Relaxed structures from a DFT study of these cases:
- a 2-atom Ru cluster on β-Si3N4(10-10) with 4.5 NH2 and 4.5 NH per nm²
- a single Ru adatom on β-Si3N4(10-10) with 4.5 NH2 and 4.5 NH per nm²
- a 3-atom Ru cluster on β-Si3N4(10-10) with 4.5 NH2 and 4.5 NH per nm²
- a 4-atom Ru cluster on β-Si3N4(10-10) with 4.5 NH2 and 4.5 NH per nm²
- a 5-atom Ru cluster on β-Si3N4(10-10) with 4.5 NH2 and 4.5 NH per nm²
- a 6-atom Ru cluster on β-Si3N4(10-10) with 4.5 NH2 and 4.5 NH per nm²

They can include metastable forms and reference structures, such as a clean host or a free molecule. Learned potentials proposed many of the starting structures, and made any amorphous part.

A slab (H30N54Ru2Si36, net moment 4 μB), relaxed in r2SCAN+rVV10 with the first 48 atoms held:
122
Lattice="11.5584 0 0 -1.5723 11.451 0 0 0 27.6" pbc="T T F"
H 10.956 0.417 2
H 8.768 2.326 2
H 6.58 4.234 2
H 4.391 6.142 2
H 2.203 8.051 2
H 0.014 9.96 2
H 4.838 0.961 3.159
H 2.649 2.87 3.159
H 0.461 4.778 3.159
H 9.831 6.686 3.159
H 7.642 8.595 3.159
H 5.454 10.504 3.159
Si 10.872 0.317 3.477
Si 8.683 2.225 3.477
Si 6.495 4.134 3.477
Si 4.306 6.042 3.477
Si 2.118 7.951 3.477
Si -0.071 9.859 3.477
N 5.232 0.477 3.956
N 9.247 0.663 3.975
N 3.044 2.386 3.956
N 7.058 2.571 3.975
N 0.855 4.294 3.956
N 4.87 4.48 3.975
N 10.225 6.203 3.956
N 2.681 6.388 3.975
N 8.037 8.111 3.956
N 0.493 8.297 3.975
N 5.848 10.02 3.956
N 9.863 10.205 3.975
N 0.355 1.511 4.179
N 9.725 3.42 4.179
N 7.536 5.328 4.179
N 5.348 7.237 4.179
N 3.159 9.145 4.179
N 0.971 11.054 4.179
Si 1.998 1.186 4.629
Si -0.19 3.095 4.629
Si 9.18 5.004 4.629
Si 6.991 6.912 4.629
Si 4.803 8.82 4.629
Si 2.614 10.729 4.629
Si 6.138 1.516 4.997
Si 3.95 3.425 4.997
Si 1.761 5.333 4.997
Si -0.427 7.242 4.997
Si 8.943 9.15 4.997
Si 6.754 11.059 4.997
N 7.246 0.596 5.95
N 2.879 4.417 5.946
N 7.865 10.132 5.945
N 5.065 2.513 5.953
N 0.687 6.326 5.951
N 10.06 8.227 5.954
N 7.109 6.996 6.35
N 4.911 8.908 6.347
N 2.114 1.277 6.359
N -0.072 3.183 6.36
N 9.3 5.094 6.359
N 2.733 10.822 6.356
Si 3.233 0.356 7.309
Si 1.041 2.261 7.319
Si 10.419 4.172 7.317
Si 8.24 6.092 7.31
Si 6.051 8.002 7.289
Si 3.86 9.906 7.303
Si 7.374 0.717 7.676
Si 5.188 2.629 7.68
Si 2.994 4.537 7.668
Si 0.806 6.462 7.677
Si 10.183 8.371 7.685
Si 7.987 10.262 7.674
N 9.008 0.392 8.142
N 2.449 6.118 8.136
N 6.824 2.298 8.17
N 4.634 4.209 8.174
N 0.267 8.041 8.177
N 9.628 9.948 8.151
N 4.141 1.425 8.312
N 1.969 3.324 8.305
N -0.217 5.24 8.28
N 5.129 6.945 8.318
N 9.143 7.159 8.287
N 6.944 9.06 8.275
N 4.75 10.972 8.304
N 0.152 1.241 8.406
N 9.532 3.147 8.409
N 7.342 5.056 8.388
N 2.959 8.87 8.367
N 0.768 10.782 8.38
Si 5.709 5.402 8.816
Si 3.512 7.305 8.785
Si 10.066 1.549 8.863
Si 7.889 3.475 8.856
Si 1.335 9.217 8.864
Si -0.865 11.105 8.865
H 4.508 0.962 9.135
H 2.329 2.868 9.132
H 4.973 10.61 9.232
H -0.157 5.022 9.263
H 8.924 7.174 9.274
H 6.778 9.013 9.287
N 9.901 1.239 10.536
N 7.689 3.368 10.578
N 5.65 5.408 10.588
N 3.463 7.138 10.555
N 1.395 9.032 10.587
N -0.901 10.794 10.562
H 3.201 6.199 10.849
H 9.122 0.701 10.892
H 7.361 2.47 10.91
H 6.455 4.865 10.921
H 2.705 7.743 10.904
H 4.848 4.919 10.975
H 0.493 9.203 11.022
H 2.075 9.65 11.024
H 9.731 10.877 10.964
H 8.51 3.605 11.12
H -0.265 11.352 11.12
Ru 5.45 7.63 11.194
H 10.402 1.724 11.262
Ru 5.789 9.662 11.861

A slab (H30N54Ru2Si36, net moment 4 μB), relaxed in r2SCAN+rVV10 with the first 48 atoms held:
122
Lattice="11.5584 0 0 -1.5723 11.451 0 0 0 27.6" pbc="T T F"
H 10.956 0.417 2
H 8.768 2.326 2
H 6.58 4.234 2
H 4.391 6.142 2
H 2.203 8.051 2
H 0.014 9.96 2
H 4.838 0.961 3.159
H 2.649 2.87 3.159
H 0.461 4.778 3.159
H 9.831 6.686 3.159
H 7.642 8.595 3.159
H 5.454 10.504 3.159
Si 10.872 0.317 3.477
Si 8.683 2.225 3.477
Si 6.495 4.134 3.477
Si 4.306 6.042 3.477
Si 2.118 7.951 3.477
Si -0.071 9.859 3.477
N 5.232 0.477 3.956
N 9.247 0.663 3.975
N 3.044 2.386 3.956
N 7.058 2.571 3.975
N 0.855 4.294 3.956
N 4.87 4.48 3.975
N 10.225 6.203 3.956
N 2.681 6.388 3.975
N 8.037 8.111 3.956
N 0.493 8.297 3.975
N 5.848 10.02 3.956
N 9.863 10.205 3.975
N 0.355 1.511 4.179
N 9.725 3.42 4.179
N 7.536 5.328 4.179
N 5.348 7.237 4.179
N 3.159 9.145 4.179
N 0.971 11.054 4.179
Si 1.998 1.186 4.629
Si -0.19 3.095 4.629
Si 9.18 5.004 4.629
Si 6.991 6.912 4.629
Si 4.803 8.82 4.629
Si 2.614 10.729 4.629
Si 6.138 1.516 4.997
Si 3.95 3.425 4.997
Si 1.761 5.333 4.997
Si -0.427 7.242 4.997
Si 8.943 9.15 4.997
Si 6.754 11.059 4.997
N 7.251 0.595 5.933
N 5.069 2.508 5.938
N 7.865 10.135 5.947
N 2.879 4.411 5.952
N 0.687 6.319 5.952
N 10.054 8.23 5.953
N 2.105 1.291 6.362
N -0.094 3.182 6.357
N 9.278 5.078 6.354
N 7.096 6.987 6.354
N 4.927 8.92 6.356
N 2.752 10.857 6.366
Si 3.212 0.344 7.306
Si 1.02 2.261 7.315
Si 10.393 4.16 7.316
Si 8.209 6.057 7.313
Si 6.027 7.967 7.309
Si 3.822 9.87 7.296
Si 7.387 0.736 7.643
Si 5.195 2.667 7.653
Si 3.005 4.549 7.683
Si 0.801 6.448 7.684
Si 10.168 8.357 7.686
Si 7.99 10.261 7.672
N 8.997 0.388 8.127
N 6.816 2.291 8.1
N 4.643 4.215 8.165
N 2.43 6.103 8.178
N 0.236 8.016 8.174
N 9.608 9.934 8.178
N 4.141 1.429 8.335
N 1.991 3.291 8.307
N -0.229 5.216 8.29
N 9.108 7.15 8.284
N 2.925 8.833 8.32
N 6.902 9.078 8.302
N 0.741 10.759 8.341
N 4.765 10.946 8.332
N 0.127 1.238 8.39
N 9.511 3.139 8.41
N 7.332 5.022 8.387
N 5.126 6.943 8.357
Si 10.05 1.548 8.869
H 3.449 1.937 8.894
Si 7.863 3.447 8.866
Si 5.714 5.402 8.916
Si 3.508 7.282 8.865
Si 1.317 9.191 8.863
H 5.388 10.328 8.864
Si -0.872 11.109 8.876
H 1.587 3.498 9.211
H 7.117 8.735 9.23
H -0.46 5.251 9.272
H 9.071 7.005 9.283
Ru 5.278 0.366 10.014
N 9.944 1.185 10.545
N 7.627 3.174 10.53
N 5.748 5.405 10.613
N 3.491 7.09 10.567
N 1.31 8.95 10.559
N -0.846 10.882 10.576
H 7.081 2.371 10.846
H 9.011 1.01 10.901
H 6.233 4.618 11.024
H 2.588 7.335 10.963
H 4.192 7.646 11.047
H 0.406 9.129 10.981
H 2.011 9.514 11.047
H 9.854 11.163 11.034
H 4.873 5.616 11.073
H -0.045 11.273 11.057
H 10.446 1.772 11.198
H 8.271 3.489 11.237
Ru 4.343 11.281 12.011

A slab (H30N54Ru2Si36, net moment 4 μB), relaxed in r2SCAN+rVV10 with the first 48 atoms held:
122
Lattice="11.5584 0 0 -1.5723 11.451 0 0 0 27.6" pbc="T T F"
H 10.956 0.417 2
H 8.768 2.326 2
H 6.58 4.234 2
H 4.391 6.142 2
H 2.203 8.051 2
H 0.014 9.96 2
H 4.838 0.961 3.159
H 2.649 2.87 3.159
H 0.461 4.778 3.159
H 9.831 6.686 3.159
H 7.642 8.595 3.159
H 5.454 10.504 3.159
Si 10.872 0.317 3.477
Si 8.683 2.225 3.477
Si 6.495 4.134 3.477
Si 4.306 6.042 3.477
Si 2.118 7.951 3.477
Si -0.071 9.859 3.477
N 5.232 0.477 3.956
N 9.247 0.663 3.975
N 3.044 2.386 3.956
N 7.058 2.571 3.975
N 0.855 4.294 3.956
N 4.87 4.48 3.975
N 10.225 6.203 3.956
N 2.681 6.388 3.975
N 8.037 8.111 3.956
N 0.493 8.297 3.975
N 5.848 10.02 3.956
N 9.863 10.205 3.975
N 0.355 1.511 4.179
N 9.725 3.42 4.179
N 7.536 5.328 4.179
N 5.348 7.237 4.179
N 3.159 9.145 4.179
N 0.971 11.054 4.179
Si 1.998 1.186 4.629
Si -0.19 3.095 4.629
Si 9.18 5.004 4.629
Si 6.991 6.912 4.629
Si 4.803 8.82 4.629
Si 2.614 10.729 4.629
Si 6.138 1.516 4.997
Si 3.95 3.425 4.997
Si 1.761 5.333 4.997
Si -0.427 7.242 4.997
Si 8.943 9.15 4.997
Si 6.754 11.059 4.997
N 7.254 0.597 5.937
N 10.055 8.229 5.948
N 7.867 10.137 5.932
N 5.067 2.502 5.951
N 2.875 4.409 5.951
N 0.684 6.322 5.952
N 2.095 1.273 6.356
N -0.091 3.169 6.354
N 9.288 5.08 6.354
N 7.118 7.012 6.356
N 4.946 8.952 6.365
N 2.727 10.836 6.36
Si 3.214 0.355 7.312
Si 1.026 2.253 7.313
Si 10.4 4.15 7.312
Si 8.219 6.061 7.307
Si 6.019 7.967 7.296
Si 3.83 9.886 7.301
Si 8.004 10.279 7.642
Si 7.385 0.762 7.652
Si 5.195 2.646 7.681
Si 2.99 4.542 7.682
Si 0.799 6.45 7.685
Si 10.181 8.357 7.675
N 9.007 0.385 8.087
N 9.615 9.935 8.128
N 6.834 2.312 8.154
N 4.622 4.203 8.168
N 2.427 6.11 8.165
N 0.242 8.028 8.174
N 4.181 1.388 8.301
N 1.961 3.31 8.285
N -0.262 5.244 8.283
N 5.119 6.93 8.317
N 9.095 7.171 8.302
N 2.931 8.845 8.327
N 6.957 9.043 8.333
N 4.752 10.977 8.338
N 0.141 1.23 8.402
N 9.521 3.114 8.383
N 7.318 5.035 8.352
N 0.748 10.777 8.376
H 5.625 0.044 8.88
Si 10.053 1.537 8.856
Si 7.904 3.494 8.908
Si 5.701 5.378 8.86
Si 3.508 7.282 8.856
H 7.575 8.428 8.873
Si 1.324 9.201 8.872
Si -0.882 11.094 8.862
H 3.801 1.569 9.221
H 9.338 6.805 9.214
H 1.756 3.321 9.273
H -0.272 5.076 9.279
Ru 5.806 9.956 9.998
N 9.832 1.224 10.513
N -0.956 10.747 10.544
N 7.934 3.483 10.607
N 5.684 5.179 10.56
N 3.495 7.03 10.551
N 1.363 8.978 10.569
H 9.169 0.519 10.836
H 9.669 10.69 10.931
H 8.435 2.704 11.01
H 4.795 5.456 10.966
H 6.42 5.683 11.042
H 2.58 7.184 10.959
H 4.16 7.635 11.04
H 0.513 9.249 11.044
H 2.177 9.359 11.039
H 7.051 3.654 11.068
H 10.435 1.563 11.244
H -0.374 11.302 11.158
Ru 5.756 9.958 12.159

A slab (H30N54Ru2Si36, net moment 4 μB), relaxed in r2SCAN+rVV10 with the first 48 atoms held:
122
Lattice="11.5584 0 0 -1.5723 11.451 0 0 0 27.6" pbc="T T F"
H 10.956 0.417 2
H 8.768 2.326 2
H 6.58 4.234 2
H 4.391 6.142 2
H 2.203 8.051 2
H 0.014 9.96 2
H 4.838 0.961 3.159
H 2.649 2.87 3.159
H 0.461 4.778 3.159
H 9.831 6.686 3.159
H 7.642 8.595 3.159
H 5.454 10.504 3.159
Si 10.872 0.317 3.477
Si 8.683 2.225 3.477
Si 6.495 4.134 3.477
Si 4.306 6.042 3.477
Si 2.118 7.951 3.477
Si -0.071 9.859 3.477
N 5.232 0.477 3.956
N 9.247 0.663 3.975
N 3.044 2.386 3.956
N 7.058 2.571 3.975
N 0.855 4.294 3.956
N 4.87 4.48 3.975
N 10.225 6.203 3.956
N 2.681 6.388 3.975
N 8.037 8.111 3.956
N 0.493 8.297 3.975
N 5.848 10.02 3.956
N 9.863 10.205 3.975
N 0.355 1.511 4.179
N 9.725 3.42 4.179
N 7.536 5.328 4.179
N 5.348 7.237 4.179
N 3.159 9.145 4.179
N 0.971 11.054 4.179
Si 1.998 1.186 4.629
Si -0.19 3.095 4.629
Si 9.18 5.004 4.629
Si 6.991 6.912 4.629
Si 4.803 8.82 4.629
Si 2.614 10.729 4.629
Si 6.138 1.516 4.997
Si 3.95 3.425 4.997
Si 1.761 5.333 4.997
Si -0.427 7.242 4.997
Si 8.943 9.15 4.997
Si 6.754 11.059 4.997
N 7.252 0.602 5.946
N 5.064 2.511 5.946
N 2.875 4.42 5.945
N 0.687 6.321 5.939
N 10.057 8.225 5.938
N 7.872 10.143 5.944
N 2.121 1.273 6.365
N -0.065 3.184 6.362
N 9.307 5.104 6.359
N 7.099 6.992 6.353
N 4.916 8.905 6.358
N 2.742 10.82 6.361
Si 3.259 0.369 7.312
Si 1.07 2.289 7.313
Si 10.433 4.192 7.311
Si 8.239 6.098 7.312
Si 6.051 7.996 7.312
Si 3.869 9.907 7.315
Si 7.383 0.743 7.669
Si 5.199 2.66 7.672
Si 3.014 4.568 7.671
Si 0.826 6.464 7.657
Si 10.186 8.365 7.658
Si 7.999 10.272 7.671
N 9.03 0.418 8.123
N 6.838 2.326 8.145
N 4.648 4.238 8.142
N 2.46 6.148 8.14
N 0.275 8.044 8.106
N 9.664 9.961 8.105
N 4.158 1.446 8.305
N 1.982 3.35 8.304
N -0.201 5.252 8.278
N 9.146 7.175 8.278
N 6.954 9.076 8.279
N 4.769 10.988 8.304
N 0.175 1.257 8.407
N 9.544 3.159 8.392
N 7.349 5.066 8.382
N 5.159 6.973 8.393
N 2.972 8.886 8.402
N 0.796 10.785 8.395
Si 10.088 1.578 8.824
Si 1.328 9.193 8.827
Si -0.849 11.126 8.805
Si 7.904 3.494 8.852
Si 5.72 5.397 8.865
Si 3.531 7.302 8.859
H 2.335 2.913 9.145
H 4.497 1.016 9.155
H -0.044 4.955 9.23
H 5.062 10.597 9.191
H 8.937 7.209 9.273
H 7.067 8.866 9.275
N 1.07 8.969 10.526
N 9.963 1.329 10.57
N 7.863 3.231 10.566
N 5.678 5.115 10.567
N 3.48 7.026 10.562
N -0.997 10.973 10.571
H 0.538 8.171 10.842
H 9.056 1.713 10.869
H 6.93 3.402 10.933
H -0.4 10.19 10.867
H 4.764 5.325 10.955
H 2.577 7.071 11.007
H 0.935 0.343 11.057
H 10.664 1.852 11.09
H 8.485 3.856 11.07
H 6.359 5.671 11.078
H 4.158 7.537 11.116
H 1.758 9.251 11.207
Ru 8.547 10.579 11.156
Ru 8.104 8.568 11.819

A slab (H30N54Ru2Si36, net moment 4 μB), relaxed in r2SCAN+rVV10 with the first 48 atoms held:
122
Lattice="11.5584 0 0 -1.5723 11.451 0 0 0 27.6" pbc="T T F"
H 10.956 0.417 2
H 8.768 2.326 2
H 6.58 4.234 2
H 4.391 6.142 2
H 2.203 8.051 2
H 0.014 9.96 2
H 4.838 0.961 3.159
H 2.649 2.87 3.159
H 0.461 4.778 3.159
H 9.831 6.686 3.159
H 7.642 8.595 3.159
H 5.454 10.504 3.159
Si 10.872 0.317 3.477
Si 8.683 2.225 3.477
Si 6.495 4.134 3.477
Si 4.306 6.042 3.477
Si 2.118 7.951 3.477
Si -0.071 9.859 3.477
N 5.232 0.477 3.956
N 9.247 0.663 3.975
N 3.044 2.386 3.956
N 7.058 2.571 3.975
N 0.855 4.294 3.956
N 4.87 4.48 3.975
N 10.225 6.203 3.956
N 2.681 6.388 3.975
N 8.037 8.111 3.956
N 0.493 8.297 3.975
N 5.848 10.02 3.956
N 9.863 10.205 3.975
N 0.355 1.511 4.179
N 9.725 3.42 4.179
N 7.536 5.328 4.179
N 5.348 7.237 4.179
N 3.159 9.145 4.179
N 0.971 11.054 4.179
Si 1.998 1.186 4.629
Si -0.19 3.095 4.629
Si 9.18 5.004 4.629
Si 6.991 6.912 4.629
Si 4.803 8.82 4.629
Si 2.614 10.729 4.629
Si 6.138 1.516 4.997
Si 3.95 3.425 4.997
Si 1.761 5.333 4.997
Si -0.427 7.242 4.997
Si 8.943 9.15 4.997
Si 6.754 11.059 4.997
N 7.253 0.603 5.948
N 5.064 2.511 5.946
N 2.875 4.413 5.94
N 0.686 6.317 5.939
N 10.06 8.234 5.945
N 7.868 10.144 5.946
N 2.122 1.275 6.361
N -0.064 3.193 6.359
N 9.286 5.082 6.353
N 7.104 6.994 6.358
N 4.931 8.91 6.36
N 2.737 10.815 6.364
Si 3.258 0.379 7.314
Si 1.061 2.282 7.312
Si 10.425 4.187 7.313
Si 8.238 6.085 7.312
Si 6.056 7.996 7.316
Si 3.875 9.91 7.311
Si 7.386 0.75 7.673
Si 5.201 2.658 7.672
Si 3.013 4.554 7.659
Si 0.815 6.455 7.66
Si 10.186 8.363 7.672
Si 7.997 10.284 7.669
N 9.025 0.415 8.148
N 6.835 2.328 8.144
N 4.647 4.238 8.142
N 2.461 6.134 8.111
N 0.292 8.05 8.112
N 9.644 9.959 8.123
N 4.17 1.439 8.305
N 1.987 3.342 8.279
N -0.227 5.264 8.279
N 9.141 7.166 8.281
N 6.955 9.079 8.305
N 4.773 10.986 8.307
N 0.173 1.249 8.394
N 9.536 3.155 8.384
N 7.346 5.063 8.395
N 5.16 6.976 8.404
N 2.984 8.874 8.393
N 0.79 10.798 8.406
Si 3.516 7.283 8.83
Si 1.34 9.217 8.806
Si -0.856 11.118 8.825
Si 10.092 1.584 8.855
Si 7.907 3.486 8.868
Si 5.719 5.392 8.861
H 4.526 1 9.143
H 2.134 3.053 9.235
H 7.256 8.683 9.188
H 5.12 10.551 9.151
H -0.429 5.294 9.275
H 9.262 6.947 9.273
N 3.262 7.061 10.529
N 10.052 1.32 10.568
N 7.865 3.205 10.57
N 5.666 5.115 10.564
N 1.2 9.073 10.574
N -0.98 10.861 10.57
H 9.12 1.495 10.937
H 2.709 6.281 10.852
H 1.808 8.302 10.876
H 9.669 11.238 10.87
H 6.952 3.414 10.958
H 4.761 5.166 11.006
H 1.548 9.904 11.049
H 10.678 1.942 11.072
H 8.546 3.761 11.081
H 6.343 5.625 11.119
H -0.284 11.387 11.092
H 3.95 7.342 11.211
Ru -0.809 8.647 11.151
Ru 10.353 6.636 11.84

A slab (H30N54Ru2Si36, net moment 4 μB), relaxed in r2SCAN+rVV10 with the first 48 atoms held:
122
Lattice="11.5584 0 0 -1.5723 11.451 0 0 0 27.6" pbc="T T F"
H 10.956 0.417 2
H 8.768 2.326 2
H 6.58 4.234 2
H 4.391 6.142 2
H 2.203 8.051 2
H 0.014 9.96 2
H 4.838 0.961 3.159
H 2.649 2.87 3.159
H 0.461 4.778 3.159
H 9.831 6.686 3.159
H 7.642 8.595 3.159
H 5.454 10.504 3.159
Si 10.872 0.317 3.477
Si 8.683 2.225 3.477
Si 6.495 4.134 3.477
Si 4.306 6.042 3.477
Si 2.118 7.951 3.477
Si -0.071 9.859 3.477
N 5.232 0.477 3.956
N 9.247 0.663 3.975
N 3.044 2.386 3.956
N 7.058 2.571 3.975
N 0.855 4.294 3.956
N 4.87 4.48 3.975
N 10.225 6.203 3.956
N 2.681 6.388 3.975
N 8.037 8.111 3.956
N 0.493 8.297 3.975
N 5.848 10.02 3.956
N 9.863 10.205 3.975
N 0.355 1.511 4.179
N 9.725 3.42 4.179
N 7.536 5.328 4.179
N 5.348 7.237 4.179
N 3.159 9.145 4.179
N 0.971 11.054 4.179
Si 1.998 1.186 4.629
Si -0.19 3.095 4.629
Si 9.18 5.004 4.629
Si 6.991 6.912 4.629
Si 4.803 8.82 4.629
Si 2.614 10.729 4.629
Si 6.138 1.516 4.997
Si 3.95 3.425 4.997
Si 1.761 5.333 4.997
Si -0.427 7.242 4.997
Si 8.943 9.15 4.997
Si 6.754 11.059 4.997
N 7.252 0.595 5.93
N 5.067 2.506 5.937
N 7.865 10.135 5.946
N 2.88 4.412 5.951
N 0.688 6.32 5.951
N 10.056 8.23 5.952
N 2.109 1.294 6.362
N -0.093 3.184 6.358
N 9.278 5.08 6.356
N 7.097 6.989 6.355
N 4.928 8.921 6.356
N 2.752 10.862 6.365
Si 3.219 0.353 7.307
Si 1.026 2.267 7.315
Si 10.398 4.165 7.314
Si 8.212 6.063 7.314
Si 6.03 7.971 7.308
Si 3.825 9.875 7.292
Si 7.392 0.743 7.639
Si 5.199 2.67 7.653
Si 3.01 4.554 7.681
Si 0.804 6.454 7.683
Si 10.171 8.361 7.685
Si 7.994 10.266 7.67
N 9.004 0.395 8.114
N 6.824 2.299 8.089
N 4.649 4.221 8.155
N 2.436 6.112 8.169
N 0.242 8.025 8.168
N 9.616 9.942 8.167
N 4.153 1.43 8.339
N 1.993 3.299 8.305
N -0.225 5.222 8.287
N 9.113 7.155 8.282
N 2.927 8.839 8.315
N 6.907 9.083 8.297
N 0.745 10.766 8.339
N 4.772 10.951 8.326
N 0.131 1.242 8.386
N 9.514 3.143 8.407
N 7.335 5.029 8.388
N 5.129 6.948 8.356
H 5.403 10.328 8.846
Si 10.054 1.552 8.863
H 3.467 1.932 8.909
Si 7.868 3.454 8.861
Si 5.716 5.408 8.913
Si 3.511 7.289 8.86
Si 1.322 9.199 8.859
Si -0.868 11.114 8.87
H 1.589 3.503 9.21
H 7.092 8.763 9.24
H -0.459 5.259 9.268
H 9.059 7.021 9.282
Ru 5.328 0.339 10.02
N 9.934 1.182 10.536
N 7.619 3.179 10.525
N 5.74 5.401 10.61
N 3.486 7.094 10.562
N 1.319 8.964 10.557
N -0.854 10.876 10.57
H 7.117 2.338 10.818
H 9.005 0.961 10.879
H 6.223 4.611 11.017
H 2.581 7.341 10.954
H 4.185 7.654 11.041
H 0.42 9.162 10.983
H 2.04 9.511 11.034
H 9.837 11.155 11.014
H 4.866 5.618 11.07
H -0.067 11.284 11.058
H 10.412 1.772 11.204
H 8.275 3.484 11.227
Ru 4.586 11.107 11.897

A slab (H30N54Ru2Si36, net moment 2 μB), relaxed in r2SCAN+rVV10 with the first 48 atoms held:
122
Lattice="11.5584 0 0 -1.5723 11.451 0 0 0 27.6" pbc="T T F"
H 10.956 0.417 2
H 8.768 2.326 2
H 6.58 4.234 2
H 4.391 6.142 2
H 2.203 8.051 2
H 0.014 9.96 2
H 4.838 0.961 3.159
H 2.649 2.87 3.159
H 0.461 4.778 3.159
H 9.831 6.686 3.159
H 7.642 8.595 3.159
H 5.454 10.504 3.159
Si 10.872 0.317 3.477
Si 8.683 2.225 3.477
Si 6.495 4.134 3.477
Si 4.306 6.042 3.477
Si 2.118 7.951 3.477
Si -0.071 9.859 3.477
N 5.232 0.477 3.956
N 9.247 0.663 3.975
N 3.044 2.386 3.956
N 7.058 2.571 3.975
N 0.855 4.294 3.956
N 4.87 4.48 3.975
N 10.225 6.203 3.956
N 2.681 6.388 3.975
N 8.037 8.111 3.956
N 0.493 8.297 3.975
N 5.848 10.02 3.956
N 9.863 10.205 3.975
N 0.355 1.511 4.179
N 9.725 3.42 4.179
N 7.536 5.328 4.179
N 5.348 7.237 4.179
N 3.159 9.145 4.179
N 0.971 11.054 4.179
Si 1.998 1.186 4.629
Si -0.19 3.095 4.629
Si 9.18 5.004 4.629
Si 6.991 6.912 4.629
Si 4.803 8.82 4.629
Si 2.614 10.729 4.629
Si 6.138 1.516 4.997
Si 3.95 3.425 4.997
Si 1.761 5.333 4.997
Si -0.427 7.242 4.997
Si 8.943 9.15 4.997
Si 6.754 11.059 4.997
N 7.253 0.589 5.948
N 0.683 6.32 5.947
N 10.058 8.228 5.925
N 7.87 10.138 5.926
N 5.068 2.506 5.958
N 2.88 4.418 5.958
N 2.089 1.262 6.359
N -0.085 3.173 6.358
N 9.299 5.103 6.358
N 7.132 7.048 6.367
N 4.908 8.927 6.359
N 2.701 10.819 6.359
Si 3.211 0.352 7.32
Si 1.032 2.253 7.319
Si 10.403 4.161 7.307
Si 8.209 6.075 7.31
Si 6.022 7.987 7.311
Si 3.823 9.898 7.309
Si 10.199 8.377 7.632
Si 8.01 10.294 7.633
Si 7.379 0.72 7.674
Si 5.192 2.641 7.693
Si 3.006 4.55 7.694
Si 0.807 6.45 7.671
N 9.028 0.39 8.129
N 0.251 8.036 8.12
N 9.636 9.941 8.052
N 6.826 2.271 8.174
N 4.641 4.215 8.203
N 2.421 6.12 8.178
N 4.15 1.413 8.287
N 1.942 3.34 8.287
N 7.303 5.002 8.301
N -0.272 5.263 8.3
N 5.077 6.95 8.306
N 9.17 7.142 8.321
N 6.94 9.093 8.321
N 4.788 10.928 8.3
N 0.147 1.234 8.417
N 9.51 3.134 8.371
N 2.919 8.885 8.38
N 0.746 10.795 8.428
Si 10.055 1.575 8.873
Si 7.872 3.474 8.859
Si 5.724 5.443 8.859
H 9.772 6.56 8.909
Si 3.484 7.309 8.866
Si 1.292 9.201 8.866
H 6.277 9.602 8.908
Si -0.911 11.09 8.861
H -0.023 4.901 9.211
H 4.414 11.099 9.224
H 3.977 1.39 9.282
H 1.982 3.13 9.274
Ru 7.745 7.755 9.875
N 1.187 8.854 10.548
N -1.253 10.748 10.496
N 9.77 1.473 10.566
N 7.657 3.461 10.559
N 5.639 5.332 10.625
N 3.526 7.103 10.567
H 9.728 9.94 10.724
H 5.944 4.396 10.909
H 4.677 5.524 10.921
H 0.248 8.72 10.902
H 10.025 0.577 10.963
H 8.02 2.632 11.015
H 7.994 4.306 11.029
H 2.671 7.383 11.032
H 4.339 7.53 11.02
H 10.19 2.204 11.125
H 1.697 9.451 11.185
H -0.76 11.119 11.291
Ru 6.929 6.74 11.533
